Relaxed structures from a DFT study of these cases:
- an O vacancy with added S near the interface of amorphous HfO2 on amorphous In2O3
- an O vacancy near the interface of amorphous HfO2 on amorphous In2O3

They can include metastable forms and reference structures, such as a clean host or a free molecule. Learned potentials proposed many of the starting structures, and made any amorphous part.

A periodic cell (Hf40In52O157S, charge +1, net moment 1 μB), relaxed in HSE06:
250
Lattice="11 0 0 0 11 0 0 0 26.2338" pbc="T T T"
O 7.786 3.651 0.003
O 10.844 9.514 0.014
Hf 7.696 8.135 0.228
Hf 5.645 5.454 0.336
O 9.506 7.187 0.298
O 5.763 9.453 0.32
O 10.95 4.557 0.41
In 1.802 5.642 0.48
O 3.923 6.394 0.492
O 1.001 0.855 0.592
In 9.778 0.236 0.665
O 7.679 0.9 0.767
O 2.669 3.661 0.996
O 2.703 9.7 1.114
In 4.166 8.269 1.291
In 5.678 0.339 1.423
In 0.707 2.902 1.424
O 3.738 1.282 1.622
O 6.567 7.069 1.593
O 8.626 9.387 1.659
In 10.749 8.293 1.856
O 9.855 1.975 1.954
In 7.881 2.852 2.047
O 1.529 7.163 2.011
O 5.57 4.584 2.124
In 2.069 0.158 2.461
O 6.074 2.002 2.672
In 4.188 3.066 2.697
O 0.931 4.684 2.905
O 0.228 10.086 3.046
O 8.185 4.668 3.174
O 1.287 1.93 3.312
O 4.279 7.506 3.305
In 7.485 9.273 3.328
O 5.616 10.215 3.285
In 6.364 6.019 3.435
In 10.118 5.338 3.588
In 2.373 6.407 3.71
O 10.021 7.422 3.68
In 10.237 1.502 4.001
O 8.209 2.012 4.12
O 3.47 4.518 4.134
O 7.146 7.633 4.429
O 2.669 10.557 4.513
In 6.31 0.968 4.613
In 1.581 3.578 4.628
O 4.317 2.033 4.663
In 4.234 9.053 4.781
O 10.401 3.462 4.907
In 0.787 9.558 5
O 7.891 10.46 4.96
O 2.254 8.016 5.176
In 8.105 3.74 5.307
O 6.311 5.079 5.381
O 1.283 5.58 5.502
In 8.91 7.545 5.556
O 10.706 0.447 5.699
O 9.187 5.531 5.68
In 4.748 3.722 5.831
In 3.203 0.866 6.135
O 6.659 2.465 6.238
O 5.096 10.721 6.153
O 1.827 2.521 6.4
O 10.345 8.857 6.414
O 4.62 7.947 6.582
In 9.002 10.529 6.665
In 10.778 4.806 6.823
In 2.618 6.699 6.861
O 7.588 7.873 7.149
O 4.134 5.226 7.186
In 5.972 6.351 7.165
O 4.198 2.34 7.484
In 0.35 1.574 7.555
O 1.892 10.883 7.614
O 9.846 3.108 7.678
In 5.708 9.376 7.82
In 6.022 1.41 7.916
O 1.521 4.945 8.069
O 7.423 10.782 8.076
O 1.55 7.638 8.344
O 10.145 0.063 8.392
O 9.845 5.96 8.483
In 0.458 9.352 8.519
In 2.941 3.587 8.572
O 7.213 5.161 8.591
In 8.207 7.209 9.047
O 5.921 7.68 9.042
O 4.711 10.921 8.997
O 1.532 2.094 9.378
In 9.083 3.998 9.405
In 0.678 6.118 9.522
In 2.715 0.315 9.616
O 9.656 8.762 9.596
O 6.486 2.229 9.748
In 8.683 10.841 9.972
O 4.097 4.264 10.078
In 6.112 4.286 10.145
O 1.493 9.837 10.36
O 10.785 4.466 10.503
O 9.419 1.801 10.634
O 6.662 9.948 10.778
In 5.524 0.743 10.92
In 5.59 7.782 11.066
In 0.413 2.583 11.177
O 7.976 4.241 11.231
O 7.955 7.325 11.159
O 3.545 7.243 11.262
O 3.58 1.077 11.4
O 0.653 6.99 11.37
O 5.82 5.739 11.671
In 9.866 8.151 11.654
O 2.008 4.094 11.895
In 2.063 8.533 11.874
In 3.765 5.25 11.972
O 9.118 10.137 11.994
O 6.906 1.066 12.438
In 8.399 2.559 12.419
In 0.343 5.262 12.7
In 7.714 5.834 12.692
In 7.234 9.802 12.825
O 0.946 1.399 12.879
O 10.287 3.538 12.969
In 2.949 2.339 13.053
O 5.819 8.351 13.072
O 4.579 3.593 13.164
O 9.612 6.683 13.241
O 0.274 8.964 13.167
O 3.164 9.089 13.541
In 10.28 10.77 13.625
O 9.277 1.534 14.074
O 7.264 3.471 14.095
O 4.078 6.011 14.185
O 1.623 3.804 14.423
O 0.971 6.346 14.416
S 6.659 0.345 14.598
O 6.89 5.954 14.579
O 3.465 1.077 14.679
Hf 0.149 2.538 14.68
Hf 4.495 8.032 14.714
Hf 5.471 4.304 14.81
O 9.026 9.244 14.795
In 2.163 10.407 14.759
Hf 10.555 7.728 14.896
O 0.449 0.454 15.265
Hf 2.474 5.433 15.5
Hf 8.022 2.374 15.657
O 9.704 3.657 15.692
O 1.075 8.763 15.706
O 6.129 8.354 15.796
O 3.652 3.864 16.002
O 3.755 9.785 16.113
Hf 4.699 0.655 16.244
O 9.348 6.532 16.204
O 5.959 2.666 16.266
O 3.285 7.213 16.262
Hf 7.211 6.856 16.407
O 9.077 0.934 16.613
Hf 8.258 10.092 16.557
O 0.863 2.414 16.688
O 5.731 5.427 16.685
Hf 9.427 4.782 17.32
O 1.696 5.088 17.342
O 10.162 9.775 17.272
O 6.276 10.738 17.286
Hf 2.256 8.571 17.354
Hf 0.05 0.716 17.516
O 8.047 3.328 17.528
O 3.59 1.249 17.715
Hf 2.52 3.147 17.674
O 7.966 8.403 17.685
O 1.599 10.445 17.9
Hf 6.218 4.056 17.997
O 0.663 7.509 18.143
O 7.671 5.697 18.225
O 4.387 3.487 18.575
O 10.606 4.487 18.829
Hf 10.013 8.623 18.925
O 8.338 10.465 18.891
O 1.439 1.661 19.048
O 10.018 1.589 19.102
Hf 6.487 9.771 19.061
O 3.208 9.057 19.181
Hf 2.876 0.171 19.427
Hf 1.202 5.846 19.368
O 5.859 7.907 19.364
O 2.101 3.911 19.634
O 3.137 6.28 19.575
O 4.954 10.852 19.843
O 9.016 7.232 19.952
O 6.135 4.509 20.078
Hf 0.197 2.946 20.168
Hf 7.134 6.444 20.212
O 10.479 9.959 20.312
Hf 8.873 0.635 20.474
Hf 4.078 3.697 20.532
Hf 4.009 7.693 20.498
O 0.439 7.481 20.606
O 7.171 1.841 20.652
O 3.63 1.736 20.838
O 7.083 10.261 21.094
O 0.273 4.942 21.196
O 8.405 5.165 21.312
O 1.919 10.748 21.253
O 9.549 2.511 21.399
Hf 5.589 0.812 21.546
O 5.462 6.685 21.478
Hf 0.827 9.11 21.769
Hf 7.423 3.532 21.871
Hf 9.874 6.551 21.857
O 1.06 2.485 22.017
O 3.165 4.73 21.989
O 7.772 7.607 22.044
O 2.756 8.091 22.024
O 5.348 2.894 22.16
O 9.264 0.141 22.419
O 9.987 8.534 22.66
O 4.24 10.947 22.748
Hf 2.454 1.095 22.833
Hf 7.998 9.571 22.9
Hf 1.296 4.46 23.011
O 6.417 4.824 23.208
O 0.682 6.505 23.156
Hf 10.2 1.793 23.32
Hf 6.399 6.847 23.367
O 6.753 0.35 23.577
O 8.179 2.823 23.57
Hf 4.406 4.413 23.626
O 6.112 8.87 23.657
O 0.793 0.608 23.84
O 2.975 2.839 23.831
O 1.131 9.053 23.841
O 9.28 6.262 23.932
O 4.487 6.463 23.912
O 10.746 3.659 24.013
Hf 2.576 7.33 23.996
O 2.463 5.236 24.517
Hf 4.988 10.326 24.559
Hf 10.442 7.883 24.698
O 8.547 9.006 24.805
O 3.114 0.462 24.877
O 3.475 8.932 24.949
O 9.331 1.156 25.07
Hf 7.394 1.771 25.122
In 9.383 4.705 25.315
O 6.865 6.585 25.372
O 4.972 3.876 25.505
Hf 1.725 10.149 25.549
O 5.449 1.123 25.633
O 1.234 7.345 25.599
In 3.532 2.26 25.89

A periodic cell (Hf40In52O157S), relaxed in HSE06:
250
Lattice="11 0 0 0 11 0 0 0 26.2338" pbc="T T T"
O 7.739 3.646 0.011
O 10.831 9.491 0.022
Hf 5.674 5.405 0.34
O 9.508 7.187 0.333
Hf 7.701 8.114 0.262
O 5.739 9.435 0.342
O 10.921 4.488 0.363
In 1.778 5.566 0.461
O 3.925 6.32 0.464
O 0.963 0.839 0.6
In 9.745 0.209 0.691
O 7.649 0.876 0.764
O 2.631 3.607 1.008
O 2.649 9.687 1.127
In 4.086 8.229 1.171
In 5.657 0.313 1.445
In 0.636 2.863 1.453
O 3.711 1.247 1.631
O 6.58 7.02 1.563
O 8.613 9.405 1.684
In 10.774 8.277 1.864
O 9.799 1.919 2.012
O 1.548 7.119 1.97
In 7.853 2.873 2.056
O 5.546 4.594 2.151
In 2.038 0.16 2.473
O 6.039 2.005 2.64
In 4.155 3.076 2.672
O 0.854 4.625 2.851
O 0.265 10.037 3.073
O 8.151 4.721 3.157
O 4.304 7.507 3.223
O 1.198 1.879 3.351
In 6.281 6.145 3.428
In 7.571 9.386 3.427
O 5.649 10.254 3.366
In 10.101 5.353 3.609
In 2.368 6.406 3.677
O 10.057 7.431 3.68
In 10.126 1.483 4.111
O 8.133 2.102 4.117
O 3.378 4.56 4.097
O 7.23 7.69 4.438
In 6.294 1.064 4.632
O 4.245 2.124 4.626
In 1.513 3.562 4.596
O 2.718 10.577 4.559
In 4.252 9.065 4.677
O 10.329 3.467 4.923
In 0.833 9.6 5.041
O 7.99 10.599 5.018
O 2.313 7.989 5.139
In 7.971 3.887 5.234
O 6.181 5.257 5.345
O 1.096 5.587 5.401
In 8.995 7.584 5.576
O 9.13 5.566 5.678
O 10.647 0.406 5.786
In 4.662 3.849 5.785
In 3.203 0.968 6.158
O 6.565 2.676 6.17
O 5.212 0.065 6.271
O 1.727 2.536 6.38
O 10.531 8.802 6.446
O 4.857 8.257 6.469
In 10.67 4.679 6.81
In 2.334 6.644 6.799
In 8.949 10.344 6.851
O 3.973 5.393 7.082
In 5.763 6.514 7.157
O 7.912 8.387 7.209
O 4.121 2.546 7.438
In 0.309 1.52 7.591
O 1.901 10.942 7.638
O 9.816 3.006 7.746
In 5.969 1.592 7.832
In 5.753 9.6 7.864
O 1.374 5.026 8.043
O 7.429 0.009 8.276
O 7.039 5.423 8.407
O 9.71 5.785 8.428
O 1.719 7.7 8.4
In 2.856 3.726 8.578
In 0.574 9.383 8.56
O 10.126 10.969 8.556
O 5.935 7.84 8.949
O 4.689 0.154 8.962
In 8.206 7.235 8.976
O 1.543 2.172 9.366
In 9.227 3.971 9.519
In 0.496 6.347 9.478
O 10.099 8.209 9.533
O 6.484 2.46 9.605
In 2.731 0.422 9.664
O 4.095 4.402 10.009
In 6.14 4.467 10.023
In 8.642 0.371 10.087
O 1.569 9.912 10.402
O 9.639 2.111 10.611
O 10.909 4.622 10.56
In 5.508 0.971 10.865
In 5.479 7.883 11.018
O 5.956 9.909 11.023
O 7.928 7.519 11.064
In 0.589 2.707 11.233
O 7.991 4.413 11.193
O 3.528 7.256 11.286
O 3.588 1.27 11.405
O 0.738 7.025 11.444
O 5.808 5.83 11.586
In 9.91 8.182 11.625
O 7.37 1.044 11.717
O 9.09 10.113 11.85
In 2.09 8.575 11.899
O 2.069 4.111 11.991
In 3.793 5.265 11.954
In 8.434 2.737 12.432
In 0.339 5.334 12.675
In 7.584 6.155 12.679
In 7.125 9.88 12.702
O 0.998 1.439 12.9
O 10.335 3.591 13.006
O 4.645 3.596 13.14
In 2.984 2.373 13.16
O 9.579 6.768 13.226
O 6.02 8.127 13.16
O 0.297 9.026 13.187
O 3.249 9.078 13.553
In 10.179 10.728 13.64
O 9.286 1.535 14.017
O 7.227 3.344 14.086
O 4.112 5.972 14.19
O 0.96 6.307 14.45
O 1.664 3.753 14.484
O 6.94 5.849 14.624
S 6.719 0.191 14.658
O 3.493 1.028 14.704
Hf 0.166 2.504 14.67
Hf 4.566 7.981 14.705
In 2.16 10.372 14.743
Hf 5.499 4.253 14.822
O 9.065 9.209 14.838
Hf 10.55 7.71 14.92
O 0.436 0.415 15.252
Hf 2.495 5.402 15.502
Hf 8.012 2.278 15.639
O 9.693 3.584 15.686
O 1.099 8.728 15.705
O 6.134 8.272 15.892
O 3.685 3.827 16.008
O 3.758 9.739 16.13
O 9.371 6.474 16.221
Hf 4.742 0.569 16.251
O 5.971 2.593 16.282
O 3.318 7.169 16.262
Hf 7.234 6.783 16.45
O 9.082 0.859 16.605
Hf 8.215 10.034 16.571
O 0.871 2.364 16.698
O 5.753 5.358 16.719
Hf 9.441 4.702 17.306
O 1.726 5.04 17.349
Hf 2.284 8.529 17.337
O 10.165 9.721 17.283
O 6.26 10.673 17.385
Hf 0.051 0.653 17.5
O 8.06 3.251 17.525
O 3.616 1.189 17.726
Hf 2.542 3.088 17.66
O 8.001 8.331 17.722
O 1.605 10.396 17.903
Hf 6.24 3.977 18.01
O 0.681 7.46 18.142
O 7.697 5.619 18.253
O 4.401 3.429 18.586
O 10.622 4.426 18.821
Hf 10.019 8.572 18.921
O 8.347 10.405 18.918
O 10.025 1.531 19.103
O 1.449 1.605 19.055
Hf 6.498 9.704 19.111
O 3.208 8.997 19.188
Hf 2.883 0.119 19.419
Hf 1.213 5.795 19.353
O 5.862 7.835 19.373
O 2.11 3.853 19.631
O 3.148 6.212 19.602
O 4.947 10.77 19.896
O 9.026 7.179 19.977
O 6.149 4.446 20.098
Hf 0.207 2.889 20.158
Hf 7.144 6.385 20.22
O 10.482 9.906 20.328
Hf 8.886 0.582 20.483
Hf 4.078 3.65 20.533
Hf 4.011 7.641 20.505
O 0.451 7.434 20.609
O 7.174 1.789 20.671
O 3.64 1.689 20.85
O 7.089 10.221 21.128
O 0.276 4.894 21.189
O 8.41 5.118 21.34
O 1.924 10.699 21.264
O 9.555 2.46 21.405
O 5.466 6.628 21.485
Hf 5.588 0.766 21.562
Hf 0.83 9.06 21.77
Hf 7.418 3.487 21.88
Hf 9.886 6.506 21.858
O 1.065 2.433 22.015
O 3.169 4.68 21.996
O 2.767 8.05 22.041
O 7.771 7.567 22.061
O 5.35 2.85 22.182
O 9.267 0.096 22.438
O 9.992 8.488 22.673
Hf 2.454 1.049 22.831
O 4.24 10.906 22.77
Hf 8.003 9.524 22.917
Hf 1.3 4.414 22.997
O 0.696 6.462 23.145
O 6.418 4.784 23.232
Hf 10.198 1.748 23.327
Hf 6.389 6.813 23.373
O 6.753 0.315 23.606
O 8.184 2.801 23.592
Hf 4.405 4.369 23.635
O 6.104 8.837 23.669
O 2.971 2.793 23.835
O 0.792 0.569 23.857
O 9.293 6.225 23.947
O 4.475 6.424 23.908
O 1.135 9.013 23.854
O 10.746 3.617 23.989
Hf 2.568 7.283 24.005
O 2.456 5.187 24.518
Hf 4.984 10.292 24.578
Hf 10.433 7.844 24.714
O 8.544 8.974 24.821
O 3.107 0.419 24.884
O 3.469 8.876 25.007
O 9.324 1.139 25.09
Hf 7.372 1.732 25.131
In 9.356 4.629 25.274
O 6.868 6.572 25.371
O 4.957 3.829 25.517
Hf 1.693 10.138 25.549
O 5.427 1.09 25.642
O 1.214 7.282 25.6
In 3.509 2.222 25.896

A periodic cell (Hf40In52O157S, charge +3, net moment 1 μB), relaxed in HSE06:
250
Lattice="11 0 0 0 11 0 0 0 26.2338" pbc="T T T"
O 10.851 9.525 0.017
Hf 7.697 8.157 0.23
Hf 5.611 5.487 0.335
O 9.505 7.205 0.302
O 5.777 9.477 0.302
O 10.958 4.565 0.414
In 1.793 5.661 0.501
O 3.897 6.429 0.504
O 1.018 0.863 0.591
In 9.791 0.25 0.661
O 7.692 0.907 0.764
O 2.677 3.676 1.003
O 2.719 9.702 1.125
In 4.211 8.294 1.315
In 5.689 0.358 1.414
In 0.718 2.911 1.427
O 3.748 1.293 1.618
O 6.529 7.123 1.602
O 8.631 9.389 1.672
In 10.733 8.315 1.869
O 9.869 1.985 1.953
In 7.894 2.857 2.039
O 1.492 7.169 2.035
O 5.571 4.607 2.117
In 2.079 0.167 2.464
O 6.082 2.022 2.671
In 4.194 3.079 2.691
O 0.929 4.688 2.923
O 0.215 10.119 3.058
O 8.194 4.676 3.181
O 1.295 1.937 3.324
O 4.271 7.51 3.325
In 7.475 9.27 3.333
O 5.614 10.222 3.274
In 6.367 6.028 3.43
In 10.123 5.361 3.594
In 2.372 6.415 3.715
O 10.019 7.445 3.712
In 10.249 1.499 3.995
O 8.219 2.003 4.118
O 3.476 4.514 4.144
O 7.134 7.633 4.446
O 2.658 10.562 4.52
In 6.314 0.97 4.604
In 1.587 3.581 4.636
O 4.329 2.023 4.67
In 4.221 9.054 4.787
O 10.403 3.465 4.938
In 0.777 9.556 4.998
O 7.87 10.448 4.982
O 2.249 8.025 5.193
In 8.113 3.74 5.287
O 6.313 5.071 5.38
O 1.297 5.582 5.519
In 8.901 7.56 5.571
O 10.7 0.467 5.721
O 9.178 5.542 5.706
In 4.754 3.711 5.829
In 3.203 0.864 6.13
O 5.077 10.693 6.148
O 6.675 2.463 6.254
O 1.847 2.541 6.43
O 10.335 8.878 6.441
O 4.614 7.918 6.608
In 8.994 10.562 6.673
In 10.777 4.809 6.816
In 2.626 6.702 6.866
In 5.984 6.337 7.13
O 4.138 5.204 7.208
O 7.556 7.872 7.16
O 4.217 2.311 7.503
In 0.343 1.584 7.552
O 1.879 10.884 7.622
O 9.856 3.131 7.731
In 5.713 9.378 7.778
In 6.045 1.419 7.936
O 1.499 4.942 8.087
O 7.413 10.786 8.092
O 10.133 0.082 8.426
O 1.554 7.647 8.351
In 2.939 3.584 8.533
O 9.815 5.997 8.535
In 0.441 9.353 8.492
O 7.185 5.212 8.641
O 4.705 10.88 9.025
In 8.165 7.271 9.086
O 5.972 7.774 9.117
O 1.526 2.094 9.384
In 9.079 4.092 9.396
In 0.683 6.134 9.521
In 2.691 0.301 9.602
O 9.647 8.746 9.598
O 6.48 2.206 9.816
In 8.685 10.878 10.003
O 4.066 4.221 10.095
In 6.082 4.266 10.146
O 1.459 9.832 10.375
O 10.768 4.496 10.563
O 9.393 1.813 10.734
In 5.475 0.698 10.897
O 6.821 10.17 10.956
In 5.482 7.723 11.077
In 0.422 2.591 11.151
O 7.976 4.301 11.234
O 3.48 7.184 11.251
O 7.902 7.51 11.314
O 3.55 1.045 11.415
O 0.693 6.983 11.381
In 9.96 8.159 11.622
O 5.806 5.718 11.669
O 1.985 4.049 11.94
In 2.081 8.55 11.881
In 3.741 5.207 11.981
O 9.212 10.139 11.988
In 8.449 2.68 12.446
O 6.492 1.395 12.737
In 0.324 5.266 12.689
In 7.702 5.877 12.693
O 0.902 1.397 12.873
In 7.455 9.37 12.87
O 10.292 3.536 13.05
O 5.732 8.324 13.046
In 2.952 2.323 13.055
O 4.577 3.589 13.176
O 9.63 6.69 13.218
O 0.296 8.948 13.201
In 10.394 10.84 13.514
O 3.161 9.087 13.553
S 6.61 0.507 13.998
O 9.116 1.455 14.039
O 7.287 3.477 14.138
O 4.071 6 14.19
O 0.949 6.297 14.446
O 1.659 3.736 14.467
O 3.587 1.029 14.618
O 6.886 5.965 14.569
Hf 0.164 2.543 14.719
Hf 4.477 8.032 14.739
O 8.916 9.231 14.723
Hf 5.465 4.323 14.813
In 2.206 10.4 14.821
Hf 10.594 7.728 14.887
O 0.466 0.452 15.241
Hf 2.486 5.42 15.52
Hf 8.039 2.403 15.717
O 9.7 3.645 15.729
O 6.17 8.373 15.719
O 1.107 8.744 15.721
O 3.689 3.865 16.009
O 3.807 9.776 16.121
O 9.348 6.546 16.2
Hf 4.761 0.719 16.255
O 5.973 2.606 16.252
O 3.304 7.194 16.283
Hf 7.22 6.865 16.401
O 9.1 0.916 16.551
Hf 8.349 10.04 16.584
O 0.869 2.4 16.703
O 5.752 5.423 16.684
O 6.385 10.768 17.091
O 1.718 5.069 17.349
O 10.202 9.735 17.281
Hf 9.423 4.811 17.354
Hf 2.3 8.563 17.389
Hf 0.076 0.713 17.542
O 8.043 3.334 17.566
O 3.584 1.237 17.651
Hf 2.531 3.149 17.697
O 7.937 8.402 17.691
O 1.621 10.44 17.901
Hf 6.222 4.076 18.035
O 0.71 7.494 18.146
O 7.681 5.714 18.228
O 4.407 3.445 18.581
O 10.624 4.501 18.826
O 8.337 10.515 18.841
O 1.468 1.667 19.041
Hf 10.097 8.591 18.979
Hf 6.5 9.804 19.012
O 10.041 1.597 19.086
O 3.251 9.078 19.193
Hf 2.899 0.177 19.444
Hf 1.231 5.846 19.394
O 5.877 7.955 19.387
O 2.124 3.916 19.639
O 3.16 6.306 19.561
O 4.999 10.937 19.747
O 9.034 7.242 19.952
O 6.125 4.546 20.07
Hf 0.212 2.954 20.179
Hf 7.144 6.478 20.235
O 10.497 9.978 20.31
Hf 8.873 0.651 20.462
Hf 4.095 3.697 20.548
Hf 4.027 7.701 20.525
O 7.185 1.863 20.641
O 0.444 7.511 20.593
O 3.638 1.734 20.838
O 7.09 10.262 21.044
O 0.292 4.953 21.189
O 1.936 10.749 21.241
O 8.416 5.174 21.304
O 9.566 2.513 21.386
Hf 5.608 0.821 21.534
O 5.475 6.7 21.492
Hf 0.844 9.125 21.797
Hf 7.438 3.543 21.88
Hf 9.884 6.556 21.876
O 1.079 2.494 22.008
O 3.183 4.744 21.985
O 7.784 7.608 22.041
O 2.756 8.094 22.032
O 5.362 2.898 22.148
O 9.26 0.15 22.398
O 9.995 8.544 22.661
O 4.249 10.942 22.718
Hf 2.471 1.103 22.833
Hf 8 9.583 22.891
Hf 1.311 4.466 23.02
O 6.426 4.83 23.206
O 0.687 6.51 23.152
Hf 10.21 1.791 23.316
Hf 6.423 6.853 23.39
O 6.753 0.361 23.535
O 8.195 2.826 23.562
Hf 4.414 4.426 23.635
O 6.118 8.876 23.64
O 0.801 0.603 23.815
O 2.982 2.851 23.827
O 9.278 6.27 23.933
O 4.508 6.47 23.936
O 1.14 9.056 23.854
O 10.756 3.661 24.006
Hf 2.586 7.337 24.016
O 2.475 5.245 24.516
Hf 4.996 10.335 24.544
Hf 10.444 7.897 24.709
O 8.542 9.015 24.796
O 3.124 0.472 24.864
O 3.486 8.945 24.947
O 9.338 1.144 25.055
Hf 7.408 1.78 25.121
In 9.397 4.708 25.316
O 6.873 6.59 25.392
O 4.974 3.893 25.512
O 5.462 1.135 25.615
O 1.235 7.349 25.603
Hf 1.743 10.154 25.564
In 3.538 2.269 25.891
O 7.815 3.631 26.226

A periodic cell (Hf40In52O157S, charge +4), relaxed in HSE06:
250
Lattice="11 0 0 0 11 0 0 0 26.2338" pbc="T T T"
O 10.85 9.531 0.019
Hf 7.697 8.165 0.234
Hf 5.613 5.491 0.337
O 9.505 7.208 0.303
O 5.778 9.484 0.3
O 10.957 4.576 0.43
In 1.796 5.67 0.508
O 3.898 6.43 0.512
O 1.021 0.866 0.593
In 9.789 0.256 0.663
O 7.691 0.913 0.766
O 2.678 3.68 1.004
O 2.722 9.704 1.129
In 4.216 8.297 1.317
In 5.691 0.36 1.415
In 0.722 2.913 1.424
O 3.751 1.296 1.618
O 6.522 7.136 1.602
O 8.633 9.392 1.676
In 10.736 8.321 1.869
O 9.872 1.991 1.951
In 7.897 2.86 2.038
O 1.494 7.178 2.041
O 5.579 4.607 2.116
In 2.083 0.171 2.464
O 6.086 2.023 2.674
In 4.199 3.081 2.689
O 0.94 4.697 2.932
O 0.212 10.128 3.062
O 8.196 4.681 3.181
O 1.297 1.939 3.325
O 4.28 7.501 3.33
In 7.475 9.272 3.333
O 5.612 10.22 3.274
In 6.347 6.042 3.426
In 10.125 5.362 3.579
In 2.374 6.414 3.717
O 10.033 7.446 3.718
In 10.254 1.497 3.991
O 8.227 2.004 4.116
O 3.486 4.513 4.145
O 7.14 7.632 4.446
O 2.659 10.561 4.519
In 6.32 0.972 4.599
In 1.599 3.578 4.634
O 4.332 2.018 4.669
In 4.223 9.056 4.781
O 10.413 3.467 4.946
In 0.78 9.551 4.993
O 7.873 10.451 4.982
O 2.253 8.026 5.194
In 8.112 3.748 5.269
O 6.308 5.075 5.369
O 1.32 5.577 5.535
In 8.91 7.56 5.564
O 10.704 0.469 5.723
O 9.178 5.542 5.721
In 4.758 3.707 5.822
In 3.212 0.859 6.126
O 5.084 10.689 6.146
O 6.682 2.473 6.248
O 1.858 2.54 6.436
O 10.342 8.877 6.446
O 4.612 7.916 6.609
In 9 10.563 6.667
In 10.789 4.794 6.8
In 2.634 6.709 6.869
In 5.986 6.343 7.094
O 7.55 7.885 7.146
O 4.139 5.197 7.215
In 0.35 1.572 7.541
O 4.23 2.301 7.5
O 1.887 10.867 7.621
O 9.87 3.129 7.754
In 5.723 9.379 7.765
In 6.063 1.425 7.93
O 1.476 4.914 8.109
O 7.424 10.79 8.092
O 10.142 0.074 8.432
O 1.563 7.633 8.369
In 2.946 3.577 8.504
In 0.446 9.34 8.484
O 7.173 5.23 8.62
O 9.815 6.012 8.553
O 4.719 10.872 9.025
In 8.151 7.29 9.068
O 5.987 7.792 9.128
O 1.542 2.074 9.367
In 9.054 4.146 9.351
In 0.689 6.113 9.534
In 2.704 0.276 9.592
O 9.649 8.724 9.593
O 6.487 2.23 9.809
In 8.692 10.852 9.993
O 4.033 4.207 10.106
In 6.045 4.291 10.109
O 1.444 9.836 10.399
O 10.713 4.48 10.616
O 9.413 1.752 10.812
In 5.503 0.689 10.882
O 6.849 10.164 10.958
In 0.431 2.579 11.088
In 5.465 7.745 11.076
O 7.955 4.358 11.188
O 3.476 7.178 11.242
O 7.888 7.539 11.349
O 3.573 1.026 11.401
O 0.711 6.934 11.397
In 9.974 8.096 11.6
O 5.785 5.733 11.656
In 2.084 8.529 11.882
O 1.96 4.024 11.956
In 3.719 5.209 11.983
O 9.253 10.089 11.961
In 8.399 2.756 12.372
O 6.524 1.432 12.684
In 0.272 5.2 12.706
In 7.666 5.896 12.689
O 0.921 1.419 12.815
In 7.492 9.3 12.857
In 3.008 2.293 13.018
O 5.701 8.376 13.048
O 10.217 3.419 13.148
O 4.587 3.606 13.174
O 9.627 6.627 13.202
O 0.296 8.892 13.185
In 10.559 10.846 13.291
O 3.133 9.087 13.572
S 7.081 0.62 13.867
O 8.618 1.096 13.907
O 7.32 3.457 14.171
O 4.064 6.009 14.196
O 1.71 3.723 14.473
O 0.919 6.247 14.459
O 3.604 1.016 14.613
O 6.869 5.962 14.565
Hf 4.468 8.041 14.748
O 8.861 9.119 14.745
Hf 0.253 2.564 14.758
Hf 5.453 4.332 14.825
Hf 10.582 7.716 14.883
In 2.203 10.399 14.865
O 0.399 0.454 15.114
Hf 2.487 5.445 15.542
O 6.152 8.369 15.739
O 1.09 8.74 15.721
Hf 7.994 2.427 15.807
O 9.72 3.582 15.779
O 3.697 3.892 16.025
O 3.81 9.778 16.134
O 9.353 6.519 16.198
Hf 4.761 0.713 16.27
O 5.952 2.608 16.266
O 3.291 7.205 16.295
Hf 7.228 6.874 16.401
O 9.112 0.92 16.473
Hf 8.35 10.023 16.573
O 0.926 2.331 16.697
O 5.755 5.438 16.687
O 6.398 10.781 17.084
O 10.203 9.756 17.281
Hf 9.424 4.815 17.371
O 1.699 5.053 17.351
Hf 2.283 8.565 17.411
Hf 0.054 0.712 17.58
O 8.02 3.343 17.608
O 3.597 1.241 17.66
Hf 2.542 3.157 17.721
O 7.956 8.401 17.692
O 1.627 10.463 17.871
Hf 6.204 4.111 18.065
O 0.695 7.496 18.147
O 7.684 5.727 18.233
O 4.403 3.451 18.597
O 10.623 4.507 18.835
O 8.34 10.537 18.828
Hf 10.086 8.598 18.984
Hf 6.503 9.819 19.019
O 10.026 1.621 19.08
O 1.46 1.671 19.056
O 3.228 9.094 19.2
Hf 1.225 5.856 19.412
O 5.875 7.971 19.384
Hf 2.897 0.185 19.457
O 3.149 6.334 19.544
O 2.124 3.926 19.65
O 4.997 10.937 19.754
O 9.024 7.262 19.963
O 6.108 4.573 20.083
Hf 0.21 2.964 20.198
Hf 7.138 6.499 20.255
O 10.504 9.996 20.295
Hf 8.864 0.662 20.469
Hf 4.022 7.715 20.528
O 7.179 1.877 20.643
Hf 4.093 3.698 20.571
O 0.437 7.518 20.595
O 3.635 1.736 20.843
O 7.102 10.273 21.037
O 0.292 4.958 21.195
O 1.932 10.758 21.246
O 8.415 5.18 21.3
O 9.566 2.515 21.389
O 5.468 6.727 21.5
Hf 5.611 0.825 21.55
Hf 0.843 9.133 21.802
Hf 7.435 3.554 21.89
Hf 9.879 6.563 21.888
O 1.079 2.504 22.017
O 3.182 4.759 21.989
O 2.749 8.1 22.031
O 7.782 7.613 22.05
O 5.358 2.903 22.156
O 9.261 0.155 22.397
O 9.993 8.553 22.661
O 4.243 10.943 22.719
Hf 2.469 1.108 22.843
Hf 8.002 9.591 22.899
Hf 1.308 4.471 23.035
O 6.419 4.843 23.201
O 0.684 6.516 23.156
Hf 10.208 1.797 23.325
Hf 6.418 6.865 23.403
O 6.747 0.373 23.522
O 8.194 2.833 23.565
Hf 4.41 4.436 23.645
O 6.119 8.888 23.642
O 0.797 0.609 23.82
O 2.979 2.86 23.83
O 9.277 6.278 23.936
O 4.507 6.479 23.948
O 1.139 9.063 23.856
O 10.753 3.668 24.016
Hf 2.583 7.345 24.02
O 2.475 5.253 24.524
Hf 4.992 10.341 24.548
Hf 10.444 7.906 24.714
O 8.542 9.023 24.799
O 3.122 0.478 24.866
O 3.486 8.951 24.949
O 9.332 1.146 25.055
Hf 7.404 1.792 25.127
In 9.399 4.724 25.33
O 6.878 6.594 25.397
O 4.978 3.895 25.515
O 5.463 1.139 25.614
O 1.236 7.357 25.607
Hf 1.743 10.158 25.57
In 3.539 2.273 25.894
O 7.816 3.638 26.227
